Relaxed point defects in Ti3Ga2N (P4132)

Each is one defect in a periodic cell, named by the atoms that it adds and removes. Nearby atoms may have rearranged, and its site needn't be the most stable one. Unless it was free, the lattice is the bulk crystal's, which may come from another functional.

One interstitial H atom (Ga16HN8Ti24), relaxed in r2SCAN with the lattice free:
49
Lattice="6.8469 6.8469 -0.0078 0 6.8391 6.8391 6.8391 -6.8391 0" pbc="T T T"
Ti 6.001 4.852 0.238
Ti 5.994 -1.992 0.25
Ga 7.341 0.476 0.449
Ga 0.492 0.479 0.452
Ti 8.285 -3.707 0.826
N 4.282 -0.869 0.823
N 11.128 -0.861 0.824
Ti 8.291 3.145 0.819
Ga 5.643 2.205 1.178
Ga 12.467 2.19 1.192
Ti 3.129 0.864 1.367
Ti 9.998 0.851 1.403
Ti 3.711 4.26 1.953
Ti 10.547 4.266 1.951
Ga 8.085 -1.233 2.166
Ga 8.077 5.612 2.15
Ti 5.454 -0.309 2.518
N 2.569 2.559 2.539
N 9.416 2.558 2.532
Ti 5.418 6.559 2.532
Ga 6.368 -2.947 2.903
H 3.957 0.518 2.864
Ga 6.372 3.902 2.906
Ti 7.699 1.429 3.109
Ti 7.705 8.27 3.112
Ti 4.302 2.016 3.691
Ti 11.128 1.979 3.662
Ga 2.948 6.349 3.872
Ga 9.702 6.264 3.957
Ti 2 3.683 4.247
Ti 8.829 3.675 4.248
N 5.996 7.689 4.244
N 5.997 0.843 4.251
Ga 4.655 4.647 4.616
Ga 11.509 4.639 4.609
Ti 7.122 -0.865 4.821
Ti 7.113 5.973 4.83
Ti 6.57 2.556 5.374
Ti 6.583 9.402 5.369
Ga 9.044 1.217 5.575
Ga 9.051 8.071 5.582
N 7.712 11.113 5.947
N 7.698 4.259 5.962
Ti 4.867 7.112 5.961
Ti 11.708 7.109 5.955
Ga 3.918 2.93 6.329
Ga 3.914 9.772 6.319
Ti 2.573 5.401 6.538
Ti 9.411 5.391 6.546

One interstitial P atom (Ga32N16PTi48), relaxed in r2SCAN with the lattice free:
97
Lattice="-6.898 -6.8816 -6.8816 -6.8816 -6.8979 6.8816 -6.8653 6.8653 6.8653" pbc="T T T"
Ti -8.32 -7.183 -4.317
Ti -6.018 -5.468 -3.732
Ti -9.437 -4.916 -3.187
Ga -10.807 -7.4 -2.962
N -7.747 -6.059 -2.591
Ti -4.895 -3.176 -2.58
Ti -7.162 -4.329 -1.463
Ga -11.544 -5.655 -1.251
Ti -8.879 -6.638 -0.866
N -6.012 -2.604 -0.885
N -12.829 -2.52 -0.852
N -12.872 -9.559 -0.833
Ga -9.813 -3.955 -0.51
Ti -11.163 -8.37 -0.286
Ti -11.15 -1.459 -0.325
Ti -4.29 -1.455 -0.308
Ti -7.72 -2.038 0.222
Ga -13.236 -6.451 0.486
Ti -12.328 -10.651 0.825
N -9.456 -7.763 0.845
Ti -5.434 -3.753 0.846
N -9.493 -0.915 0.767
N -2.559 -0.877 0.841
Ti -12.298 -3.73 0.858
Ga -14.986 -11.603 1.217
Ga -8.114 -4.693 1.215
Ga -14.952 -4.688 1.282
Ti -10.626 0.82 1.342
Ti -10.597 -6.05 1.423
Ti -3.666 0.831 1.407
Ti -10.057 -9.468 1.972
Ti -10.039 -2.624 1.957
Ti -3.136 -2.599 1.99
Ga -12.52 -8.156 2.207
Ga -12.533 -1.267 2.17
Ga -5.623 -1.266 2.178
Ti -8.337 -0.373 2.329
N -11.267 -11.179 2.503
Ti -15.184 -7.193 2.558
Ti -8.324 -7.173 2.561
N -11.171 -4.331 2.563
Ga -14.243 -9.878 2.947
Ga -7.364 -2.98 2.927
Ga -14.232 -2.975 2.953
Ti -6.009 -5.467 3.143
Ti -5.773 1.448 3.072
Ti -12.887 -5.463 3.153
Ti -9.694 1.954 3.597
Ti -16.323 -4.924 3.701
Ti -9.46 -4.908 3.689
Ga -17.673 -7.396 3.901
Ga -10.812 -7.373 3.906
Ga -10.811 -0.551 3.875
P -7.663 0.774 4.219
N -14.593 -6.052 4.287
N -7.735 -6.04 4.268
Ti -11.749 -3.19 4.277
Ti -4.851 -3.223 4.276
Ti -4.786 3.737 4.265
Ga -15.947 -9.126 4.644
Ga -9.099 -9.044 4.627
Ga -15.959 -2.246 4.654
Ga -9.075 -2.243 4.672
Ti -13.469 -7.778 4.859
Ti -6.516 -1.116 4.893
Ti -13.479 -0.9 4.864
N -8.703 1.814 5.259
Ti -14.014 -4.327 5.418
Ti -7.139 -4.35 5.41
Ti -7.041 2.805 5.399
Ga -18.424 -5.699 5.605
Ga -11.541 -5.673 5.633
Ga -11.608 1.165 5.639
Ti -15.736 -6.648 5.977
Ti -8.863 -6.625 5.997
N -12.889 -2.616 5.995
Ti -8.843 0.152 6.25
Ga -16.698 -3.972 6.353
Ga -9.815 -3.974 6.372
Ga -9.906 3.017 6.461
Ti -11.184 -1.489 6.596
Ti -14.602 -2.038 7.136
Ti -7.73 4.872 7.134
Ti -7.709 -2.102 7.182
Ga -20.154 -6.442 7.331
Ga -13.252 -6.423 7.346
Ga -13.279 0.445 7.351
Ti -12.282 -3.748 7.702
N -9.474 -0.958 7.807
Ga -14.998 -4.712 8.084
Ti -10.578 0.841 8.317
Ti -10.001 -2.637 8.868
Ga -12.496 -1.254 9.059
N -11.093 -4.294 9.411
N -11.151 2.535 9.433
Ga -14.201 -2.976 9.776
Ti -13.459 -0.903 11.724
